Relaxed structures from a DFT study of C on Si's site next to Te on Si's site in Si (Fd-3m)

They can include metastable forms, forms that only their symmetry keeps from distorting, and reference structures, such as a clean host or a free molecule. Many lattices were held, and may come from another functional. Learned potentials proposed many of the starting structures, and made any amorphous part.

A supercell with the defect (1 C, 62 Si and 1 Te atoms), relaxed in r2SCAN:
64
Lattice="10.8884 0 0 0 0 10.8885 0 -10.8885 0" pbc="T T T"
Si 0.666 -10.175 0.669
Si 6.113 -10.217 0.687
Si 8.855 -7.47 0.672
Si 0.676 -4.733 0.663
Si 3.377 -2.033 0.672
Si 8.809 -2.036 0.677
Si 3.383 -7.384 0.785
Si 5.996 -4.759 0.777
Si 4.76 -8.845 2.043
Si 10.236 -8.794 2.046
Si 7.487 -6.101 2.025
Si 10.197 -3.376 2.015
Si 2.023 -0.65 2.014
Si 2.129 -5.804 2.14
Si 7.426 -0.726 2.06
Si 4.432 -3.518 2.158
C 2.957 -4.373 3.01
Si 6.299 -7.642 3.345
Si 3.399 -10.211 3.404
Si 8.86 -10.231 3.389
Si 0.749 -7.376 3.373
Si 8.854 -4.756 3.394
Si 5.995 -2.136 3.398
Si 0.678 -2.026 3.372
Si 2.13 -3.504 4.441
Si 2.029 -8.83 4.732
Te 4.781 -6.064 4.705
Si 7.487 -3.386 4.739
Si 10.224 -0.677 4.746
Si 7.551 -8.914 4.816
Si 10.214 -6.121 4.761
Si 4.751 -0.695 4.772
Si 0.751 -4.735 6.017
Si 3.384 -2.147 6.022
Si 0.694 -10.214 6.113
Si 6.127 -10.247 6.137
Si 8.889 -7.501 6.14
Si 8.857 -2.036 6.109
Si 3.343 -7.601 6.239
Si 6.3 -4.705 6.283
Si 10.238 -3.409 7.434
Si 2.058 -0.724 7.433
Si 4.795 -8.893 7.532
Si 10.243 -8.863 7.5
Si 2.031 -6.094 7.47
Si 4.761 -3.403 7.485
Si 7.498 -0.703 7.496
Si 7.551 -6.177 7.554
Si 8.846 -10.208 8.848
Si 0.692 -7.474 8.85
Si 3.399 -4.764 8.85
Si 0.665 -2.029 8.815
Si 3.381 -10.224 8.864
Si 6.124 -7.495 8.887
Si 8.858 -4.749 8.871
Si 6.113 -2.046 8.858
Si 7.495 -8.857 10.228
Si 2.055 -8.793 10.25
Si 4.75 -6.13 10.224
Si 10.224 -6.107 10.202
Si 2.022 -3.374 10.177
Si 4.755 -0.684 10.213
Si 10.198 -0.677 10.206
Si 7.425 -3.42 10.255

A supercell with the defect (1 C, 62 Si and 1 Te atoms), relaxed in HSE06:
64
Lattice="10.8884 0 0 0 0 10.8885 0 -10.8885 0" pbc="T T T"
Si 0.666 -10.175 0.669
Si 6.112 -10.217 0.687
Si 8.854 -7.47 0.673
Si 0.675 -4.734 0.664
Si 3.378 -2.035 0.675
Si 8.808 -2.036 0.677
Si 3.383 -7.38 0.786
Si 5.994 -4.758 0.779
Si 4.758 -8.843 2.043
Si 10.236 -8.793 2.046
Si 7.487 -6.1 2.026
Si 10.197 -3.375 2.014
Si 2.023 -0.651 2.014
Si 2.13 -5.799 2.143
Si 7.425 -0.726 2.06
Si 4.427 -3.522 2.161
C 2.959 -4.375 3.012
Si 6.297 -7.639 3.349
Si 3.399 -10.212 3.404
Si 8.859 -10.232 3.388
Si 0.749 -7.375 3.371
Si 8.855 -4.756 3.394
Si 5.994 -2.138 3.398
Si 0.677 -2.026 3.374
Si 2.132 -3.506 4.437
Si 2.03 -8.829 4.73
Te 4.79 -6.068 4.71
Si 7.487 -3.387 4.738
Si 10.223 -0.676 4.746
Si 7.552 -8.915 4.817
Si 10.215 -6.121 4.76
Si 4.752 -0.695 4.77
Si 0.752 -4.734 6.014
Si 3.383 -2.148 6.019
Si 0.694 -10.213 6.112
Si 6.127 -10.248 6.137
Si 8.889 -7.5 6.14
Si 8.856 -2.036 6.109
Si 3.346 -7.598 6.236
Si 6.299 -4.708 6.28
Si 10.238 -3.409 7.433
Si 2.058 -0.724 7.431
Si 4.795 -8.893 7.532
Si 10.243 -8.862 7.499
Si 2.032 -6.092 7.469
Si 4.76 -3.402 7.483
Si 7.497 -0.703 7.497
Si 7.552 -6.177 7.555
Si 8.846 -10.208 8.848
Si 0.692 -7.473 8.849
Si 0.665 -2.029 8.815
Si 3.381 -10.224 8.864
Si 6.124 -7.496 8.887
Si 3.399 -4.763 8.851
Si 8.857 -4.748 8.872
Si 6.112 -2.047 8.858
Si 7.495 -8.857 10.229
Si 4.751 -6.13 10.224
Si 10.223 -6.107 10.201
Si 2.022 -3.374 10.179
Si 4.752 -0.685 10.214
Si 10.198 -0.677 10.206
Si 2.056 -8.792 10.25
Si 7.424 -3.42 10.256

A supercell with the defect (1 C, 62 Si and 1 Te atoms), relaxed in PBEsol:
64
Lattice="10.8884 0 0 0 0 10.8885 0 -10.8885 0" pbc="T T T"
Si 0.663 -10.175 0.668
Si 6.115 -10.217 0.689
Si 8.856 -7.467 0.669
Si 0.681 -4.733 0.664
Si 3.379 -2.035 0.673
Si 8.808 -2.039 0.679
Si 3.381 -7.39 0.795
Si 5.99 -4.761 0.782
Si 4.765 -8.848 2.048
Si 10.233 -8.793 2.045
Si 7.487 -6.101 2.023
Si 10.2 -3.378 2.017
Si 2.023 -0.649 2.012
Si 2.126 -5.814 2.143
Si 7.421 -0.731 2.063
Si 4.436 -3.526 2.165
C 2.959 -4.388 3.026
Si 6.306 -7.646 3.345
Si 3.397 -10.212 3.405
Si 8.855 -10.231 3.385
Si 0.744 -7.378 3.369
Si 8.852 -4.756 3.394
Si 5.99 -2.14 3.4
Si 0.682 -2.027 3.371
Si 2.127 -3.505 4.453
Si 2.031 -8.824 4.727
Te 4.772 -6.016 4.659
Si 7.487 -3.384 4.738
Si 10.229 -0.672 4.744
Si 7.552 -8.919 4.824
Si 10.211 -6.121 4.762
Si 4.746 -0.697 4.775
Si 0.747 -4.73 6.019
Si 3.383 -2.157 6.028
Si 6.126 -10.252 6.139
Si 0.701 -10.211 6.112
Si 8.893 -7.507 6.145
Si 8.858 -2.033 6.105
Si 3.353 -7.581 6.219
Si 6.309 -4.705 6.287
Si 10.234 -3.408 7.434
Si 2.059 -0.726 7.432
Si 4.796 -8.885 7.523
Si 10.25 -8.867 7.504
Si 2.033 -6.089 7.464
Si 4.767 -3.408 7.488
Si 7.499 -0.705 7.497
Si 7.552 -6.186 7.558
Si 8.844 -10.207 8.847
Si 0.699 -7.473 8.847
Si 0.661 -2.026 8.815
Si 3.375 -10.218 8.859
Si 6.121 -7.497 8.89
Si 3.396 -4.764 8.851
Si 8.852 -4.747 8.871
Si 6.114 -2.047 8.858
Si 7.495 -8.857 10.23
Si 4.744 -6.133 10.227
Si 10.228 -6.105 10.198
Si 2.022 -3.372 10.176
Si 4.756 -0.68 10.21
Si 10.194 -0.678 10.208
Si 2.055 -8.792 10.253
Si 7.42 -3.423 10.259

A supercell with the defect (1 C, 62 Si and 1 Te atoms), relaxed in RPBE:
64
Lattice="10.8884 0 0 0 0 10.8885 0 -10.8885 0" pbc="T T T"
Si 0.664 -10.176 0.668
Si 6.114 -10.217 0.688
Si 8.856 -7.468 0.67
Si 0.678 -4.733 0.664
Si 3.379 -2.033 0.672
Si 8.808 -2.038 0.678
Si 3.38 -7.389 0.79
Si 5.995 -4.759 0.779
Si 4.761 -8.848 2.045
Si 10.233 -8.794 2.046
Si 7.488 -6.101 2.023
Si 10.198 -3.377 2.016
Si 2.023 -0.65 2.014
Si 2.124 -5.816 2.14
Si 7.423 -0.728 2.062
Si 4.439 -3.521 2.16
C 2.961 -4.385 3.023
Si 6.304 -7.647 3.343
Si 3.398 -10.213 3.405
Si 8.857 -10.231 3.385
Si 0.745 -7.379 3.37
Si 8.854 -4.756 3.394
Si 5.995 -2.138 3.398
Si 0.679 -2.026 3.373
Si 2.127 -3.503 4.455
Si 2.03 -8.828 4.728
Te 4.772 -6.029 4.671
Si 7.488 -3.385 4.738
Si 10.227 -0.673 4.745
Si 7.552 -8.917 4.821
Si 10.213 -6.121 4.761
Si 4.749 -0.697 4.773
Si 0.748 -4.731 6.021
Si 3.382 -2.151 6.027
Si 0.698 -10.212 6.112
Si 6.126 -10.25 6.138
Si 8.891 -7.503 6.143
Si 8.858 -2.034 6.106
Si 3.349 -7.589 6.226
Si 6.306 -4.702 6.287
Si 10.235 -3.409 7.435
Si 2.059 -0.724 7.433
Si 4.796 -8.888 7.526
Si 10.246 -8.865 7.502
Si 2.032 -6.092 7.467
Si 4.762 -3.405 7.488
Si 7.498 -0.705 7.497
Si 7.551 -6.181 7.557
Si 8.845 -10.208 8.847
Si 0.695 -7.474 8.848
Si 0.663 -2.027 8.815
Si 3.378 -10.22 8.86
Si 6.122 -7.496 8.889
Si 3.398 -4.765 8.852
Si 8.855 -4.746 8.871
Si 6.113 -2.047 8.857
Si 7.495 -8.857 10.229
Si 4.747 -6.133 10.227
Si 10.225 -6.106 10.199
Si 2.022 -3.374 10.177
Si 4.756 -0.681 10.21
Si 10.196 -0.678 10.208
Si 2.055 -8.793 10.25
Si 7.422 -3.423 10.257
